Relaxed structures: I41/amd Sn(101) on C2/c Y2SiO5(20-1)

3 cells of Sn(101) on 1 of Y2SiO5(20-1), with [10-1] along [010]; the film is strained by +2.1% and +0.8% in the plane and −1.0% along its normal. The learned potential PET-MAD placed the film on the substrate, for up to three pairs of terminations. DFT then relaxed up to 6 Å on each side of the interface, with the rest of the substrate held and the rest of the film rigid, and the same atoms of each slab alone.

The strained slab of I41/amd Sn(101) alone (Sn30), relaxed in r2SCAN+rVV10:
30
Lattice="6.704 0 0 -3.352 8.9375 0 0 0 25.6" pbc="T T F"
Sn 4.364 0.515 7.428
Sn 1.013 3.494 7.428
Sn -2.338 6.473 7.428
Sn 1.419 0.508 7.478
Sn 4.772 3.487 7.478
Sn 1.42 6.466 7.478
Sn 6.24 0.541 9.803
Sn 2.889 3.521 9.803
Sn -0.463 6.5 9.802
Sn 3.09 0.525 10.286
Sn -0.261 3.504 10.285
Sn 3.092 6.483 10.286
Sn 0.977 0.513 12.477
Sn 4.329 3.493 12.477
Sn 0.977 6.472 12.477
Sn 4.703 0.513 13.119
Sn 1.351 3.492 13.119
Sn -2.001 6.471 13.119
Sn 2.599 0.516 15.415
Sn -0.753 3.495 15.415
Sn 2.599 6.474 15.415
Sn 6.238 0.517 15.806
Sn 2.886 3.496 15.806
Sn -0.466 6.475 15.806
Sn 4.207 0.521 18.086
Sn 0.855 3.5 18.086
Sn 4.207 6.479 18.086
Sn 1.238 0.521 18.363
Sn 4.59 3.5 18.363
Sn 1.237 6.479 18.363
